Relaxed surfaces of Ti5GeSi2 (Cmcm)

Miller indices refer to the conventional cell with roughly a = 12.9 Å, b = 7.5 Å, c = 5.2 Å. A slab's termination, or an adsorbate's site, needn't be the most stable one. Unless it was free, the lattice is the bulk crystal's, which may come from another functional.

A (100) slab (4 Ge, 8 Si and 20 Ti atoms), relaxed in r2SCAN with the first 16 atoms held:
32
Lattice="5.1413 0 0 0 7.4659 0 0 0 26.0172" pbc="T T F"
Ti 1.285 1.033 6.28
Ti 3.856 6.433 6.28
Si 3.856 1.465 6.745
Ti 0 3.733 6.722
Ti 2.571 3.733 6.722
Si 1.285 6.001 6.745
Si 1.285 2.289 8.47
Si 3.856 5.177 8.47
Ti 0 0 8.689
Ti 2.571 0 8.689
Ti 3.856 2.81 9.274
Ti 1.285 4.656 9.274
Ge 3.856 0.828 10.93
Ti 1.285 1.901 10.93
Ti 3.856 5.565 10.93
Ge 1.285 6.638 10.93
Ti 3.856 2.819 12.569
Ti 1.285 4.647 12.569
Ti 0 0 13.105
Ti 2.571 0 13.105
Si 1.285 2.266 13.474
Si 3.856 5.199 13.474
Si 3.856 1.46 14.857
Si 1.285 6.006 14.857
Ti 0 3.733 15.259
Ti 2.571 3.733 15.259
Ti 1.285 0.927 15.785
Ti 3.856 6.539 15.785
Ti 3.856 1.886 17.297
Ti 1.285 5.58 17.297
Ge 1.285 2.885 17.479
Ge 3.856 4.581 17.479

A (100) slab (4 Ge, 8 Si and 20 Ti atoms), relaxed in r2SCAN with the first 16 atoms held:
32
Lattice="5.1413 0 0 0 7.4659 0 0 0 26.0172" pbc="T T F"
Ge 1.285 2.889 6.035
Ge 3.856 4.577 6.035
Ti 3.856 1.887 6.21
Ti 1.285 5.579 6.21
Ti 1.285 0.93 7.727
Ti 3.856 6.536 7.727
Ti 0 3.733 8.257
Ti 2.571 3.733 8.257
Si 3.856 1.458 8.647
Si 1.285 6.008 8.647
Si 1.285 2.264 10.05
Si 3.856 5.202 10.05
Ti 0 0 10.401
Ti 2.571 0 10.401
Ti 3.856 2.81 10.93
Ti 1.285 4.656 10.93
Ti 1.285 1.897 12.549
Ti 3.856 5.569 12.549
Ge 3.856 0.815 12.602
Ge 1.285 6.651 12.602
Ti 3.856 2.74 14.302
Ti 1.285 4.726 14.302
Ti 0 0 14.857
Ti 2.571 0 14.857
Si 1.285 2.313 15.008
Si 3.856 5.153 15.008
Ti 0 3.733 16.783
Ti 2.571 3.733 16.783
Si 3.856 1.463 16.911
Si 1.285 6.003 16.911
Ti 1.285 1.054 17.194
Ti 3.856 6.412 17.194

A (100) slab with F added as an adsorbate (1 F, 8 Ge, 16 Si and 40 Ti atoms), relaxed in r2SCAN with the first 32 atoms held:
65
Lattice="5.1413 7.4659 0 -5.1413 7.4659 0 0 0 26.0172" pbc="T T F"
Ge 1.285 2.889 6.035
Ge -1.285 4.577 6.035
Ge 1.285 10.355 6.035
Ge -1.285 12.043 6.035
Ti -1.285 1.887 6.21
Ti 1.285 5.579 6.21
Ti -1.285 9.353 6.21
Ti 1.285 13.045 6.21
Ti -1.285 6.536 7.727
Ti 3.856 6.536 7.727
Ti -3.856 8.396 7.727
Ti 1.285 8.396 7.727
Ti -2.571 3.733 8.257
Ti 0 3.733 8.257
Ti 2.571 3.733 8.257
Ti 0 11.199 8.257
Si -3.856 6.008 8.647
Si 1.285 6.008 8.647
Si -1.285 8.924 8.647
Si 3.856 8.924 8.647
Si 1.285 2.264 10.05
Si -1.285 5.202 10.05
Si 1.285 9.73 10.05
Si -1.285 12.668 10.05
Ti 0 0 10.401
Ti -2.571 7.466 10.401
Ti 0 7.466 10.401
Ti 2.571 7.466 10.401
Ti -1.285 2.81 10.93
Ti 1.285 4.656 10.93
Ti -1.285 10.276 10.93
Ti 1.285 12.122 10.93
Ti 1.285 1.904 12.576
Ti -1.282 5.57 12.559
Ge -3.856 6.652 12.601
Ge 1.285 6.653 12.594
Ge -1.296 8.285 12.591
Ge 3.867 8.285 12.591
Ti 1.285 9.374 12.566
Ti -1.289 13.036 12.559
Ti -1.284 2.805 14.224
Ti -1.286 10.271 14.224
Ti 1.285 4.722 14.292
Ti 1.285 12.226 14.342
Ti -2.572 7.462 14.844
Ti 0 7.506 14.812
Ti 2.57 7.506 14.812
Ti 0.001 14.928 14.844
Si -1.252 5.18 15.036
Si 1.285 9.804 15.036
Si -1.319 12.646 15.036
Si 1.285 2.307 15.064
Si -1.286 8.97 16.627
Si 3.856 8.97 16.627
Si 1.285 6.05 16.743
Ti -2.576 3.792 16.786
Ti 0.005 11.258 16.786
Ti 0.02 3.756 16.885
Ti 2.55 3.756 16.885
Si -3.856 6.056 17.062
Ti -1.299 6.477 17.182
Ti 3.87 6.477 17.182
Ti 1.285 8.563 17.25
Ti -3.856 8.588 17.326
F 1.285 2.924 18.365

A (100) slab with F added as an adsorbate (1 F, 8 Ge, 16 Si and 40 Ti atoms), relaxed in r2SCAN with the first 32 atoms held:
65
Lattice="5.1413 7.4659 0 -5.1413 7.4659 0 0 0 26.0172" pbc="T T F"
Ge 1.285 2.889 6.035
Ge -1.285 4.577 6.035
Ge 1.285 10.355 6.035
Ge -1.285 12.043 6.035
Ti -1.285 1.887 6.21
Ti 1.285 5.579 6.21
Ti -1.285 9.353 6.21
Ti 1.285 13.045 6.21
Ti -1.285 6.536 7.727
Ti 3.856 6.536 7.727
Ti -3.856 8.396 7.727
Ti 1.285 8.396 7.727
Ti -2.571 3.733 8.257
Ti 0 3.733 8.257
Ti 2.571 3.733 8.257
Ti 0 11.199 8.257
Si -3.856 6.008 8.647
Si 1.285 6.008 8.647
Si -1.285 8.924 8.647
Si 3.856 8.924 8.647
Si 1.285 2.264 10.05
Si -1.285 5.202 10.05
Si 1.285 9.73 10.05
Si -1.285 12.668 10.05
Ti 0 0 10.401
Ti -2.571 7.466 10.401
Ti 0 7.466 10.401
Ti 2.571 7.466 10.401
Ti -1.285 2.81 10.93
Ti 1.285 4.656 10.93
Ti -1.285 10.276 10.93
Ti 1.285 12.122 10.93
Ti 1.281 1.894 12.562
Ti -1.285 5.559 12.578
Ge -3.853 6.647 12.594
Ge 1.282 6.647 12.594
Ge -1.285 8.273 12.59
Ge 3.856 8.291 12.6
Ti 1.289 9.36 12.562
Ti -1.285 13.045 12.559
Ti -1.285 10.24 14.238
Ti -1.285 2.779 14.286
Ti 1.287 4.681 14.252
Ti 1.284 12.147 14.252
Ti 0 0.003 14.829
Ti -2.575 7.464 14.822
Ti 0.005 7.464 14.822
Ti 2.571 7.469 14.829
Si 1.293 2.287 15.043
Si 1.277 9.753 15.043
Si -1.285 12.635 15.029
Si -1.285 5.192 15.092
Si -3.836 5.989 16.689
Si 1.265 5.989 16.689
Si -1.285 8.92 16.66
Ti 0.015 3.711 16.796
Si 3.856 8.913 16.788
Ti -2.564 11.188 16.789
Ti -0.006 11.188 16.789
Ti 2.556 11.177 16.796
Ti 3.856 6.404 17.236
Ti -3.856 8.471 17.254
Ti 1.286 8.471 17.254
Ti -1.285 6.461 17.467
F -1.285 6.502 19.268
